Relaxed structures: Fm-3m HfC(100) on P6/mmm ZrB2(10-11)

4 cells of HfC(100) on 3 of ZrB2(10-11), with [01-1] along [1-10-1]; the film is strained by +2.5% and −3.2% in the plane and +0.4% along its normal. The learned potential PET-MAD placed the film on the substrate, for up to three pairs of terminations. DFT then relaxed up to 6 Å on each side of the interface, with the rest of the substrate held and the rest of the film rigid, and the same atoms of each slab alone.

The interface (36 B, 20 C, 20 Hf and 18 Zr atoms), relaxed in r2SCAN+rVV10:
94
Lattice="-4.7469 -4.4825 0 4.7469 -4.4825 0 0 0 35.84" pbc="T T F"
B 0.002 -6.495 6.587
B -1.581 -2.013 6.587
B 1.584 -2.013 6.587
Zr -3.164 -3.911 6.834
Zr 0 -3.911 6.834
Zr 3.165 -3.911 6.834
B -1.581 -5.885 7.064
B 1.584 -5.885 7.064
B 0.002 -1.402 7.064
B -1.582 -4.738 8.613
B 1.583 -4.738 8.613
B 0.001 -0.256 8.613
Zr 0 -6.7 9.009
Zr -1.583 -2.218 9.009
Zr 1.582 -2.218 9.009
B -3.165 -4.175 9.318
B 0 -4.175 9.318
B 3.164 -4.175 9.318
B -3.164 -3.06 10.788
B 0 -3.06 10.788
B 3.165 -3.06 10.788
Zr -1.582 -5.016 11.143
Zr 1.583 -5.016 11.143
Zr 0 -0.533 11.143
B 0 -6.989 11.5
B -1.582 -2.506 11.5
B 1.582 -2.506 11.5
B -3.165 -5.872 12.945
B 0 -5.872 12.945
B 3.165 -5.872 12.945
Zr 0 -3.351 13.309
Zr -3.166 -3.347 13.306
Zr 3.166 -3.347 13.306
B -1.581 -5.305 13.665
B 1.581 -5.305 13.665
B 0 -0.819 13.66
B 0 -8.666 15.124
B -1.59 -4.175 15.128
B 1.59 -4.175 15.128
Zr 0 -6.137 15.476
Zr -1.579 -1.66 15.463
Zr 1.579 -1.66 15.463
B -3.187 -3.611 15.841
B 3.187 -3.611 15.841
B 0 -3.617 15.859
B -1.567 -6.949 17.264
B 1.567 -6.949 17.264
B 0 -2.481 17.355
Zr -1.583 -4.39 17.624
Zr 1.583 -4.391 17.624
Zr 0 -0.028 17.689
B -1.623 -1.896 17.927
B 1.623 -1.896 17.927
B 0 -6.413 18.024
C 0 -5.371 19.339
C -2.33 -3.153 20.145
C 2.329 -3.153 20.144
Hf 0 -3.04 20.079
C 0 -0.763 20.216
Hf 0 -7.525 20.298
Hf -2.487 -5.346 20.26
Hf 2.486 -5.347 20.26
C 0 -3.109 22.449
C 0 -7.537 22.494
C -2.366 -5.338 22.491
C 2.365 -5.338 22.491
Hf -2.34 -3.09 22.512
Hf 2.34 -3.09 22.512
Hf 0 -0.845 22.528
Hf 0 -5.321 22.622
Hf -0.001 -7.569 24.829
Hf -2.374 -5.327 24.829
C 0 -5.326 24.829
Hf 2.373 -5.327 24.829
C -2.373 -3.085 24.829
Hf -0.001 -3.086 24.829
C 2.374 -3.085 24.829
C 0 -0.844 24.829
Hf 0.002 -5.327 27.111
Hf -2.372 -3.086 27.111
Hf 2.375 -3.086 27.111
Hf 0.002 -0.845 27.111
C -0.003 -7.569 27.166
C -2.376 -5.327 27.166
C 2.371 -5.327 27.166
C -0.002 -3.086 27.166
Hf -0.001 -7.569 29.373
Hf -2.375 -5.327 29.373
Hf 2.372 -5.327 29.373
Hf -0.001 -3.086 29.373
C -0.001 -5.327 29.453
C -2.374 -3.086 29.453
C 2.373 -3.086 29.453
C -0.001 -0.845 29.453

The strained slab of Fm-3m HfC(100) alone (20 C and 20 Hf atoms), relaxed in r2SCAN+rVV10:
40
Lattice="-4.7469 -4.4825 0 4.7469 -4.4825 0 0 0 22.4" pbc="T T F"
Hf -0.002 -7.404 6.638
Hf -2.376 -5.163 6.638
C -0.003 -5.163 6.558
Hf 2.371 -5.163 6.638
C -2.376 -2.921 6.558
Hf -0.002 -2.921 6.638
C 2.37 -2.921 6.558
C -0.003 -0.68 6.558
C -0.002 -7.404 8.867
C -2.376 -5.163 8.867
Hf -0.002 -5.163 8.899
C 2.371 -5.163 8.867
Hf -2.376 -2.921 8.899
C -0.002 -2.921 8.867
Hf 2.371 -2.921 8.899
Hf -0.002 -0.68 8.899
Hf -0.002 -7.404 11.201
Hf -2.376 -5.163 11.201
C -0.002 -5.162 11.201
Hf 2.371 -5.163 11.201
C -2.375 -2.921 11.201
Hf -0.002 -2.922 11.201
C 2.372 -2.921 11.201
C -0.002 -0.679 11.201
C -0.004 -7.404 13.537
C -2.378 -5.163 13.537
Hf 0 -5.163 13.482
C 2.369 -5.163 13.537
Hf -2.373 -2.921 13.482
C -0.004 -2.922 13.537
Hf 2.373 -2.921 13.482
Hf 0 -0.68 13.482
Hf -0.003 -7.404 15.745
Hf -2.377 -5.163 15.745
Hf 2.37 -5.163 15.745
Hf -0.003 -2.921 15.745
C -0.003 -5.163 15.825
C -2.376 -2.921 15.825
C 2.371 -2.921 15.825
C -0.003 -0.68 15.825
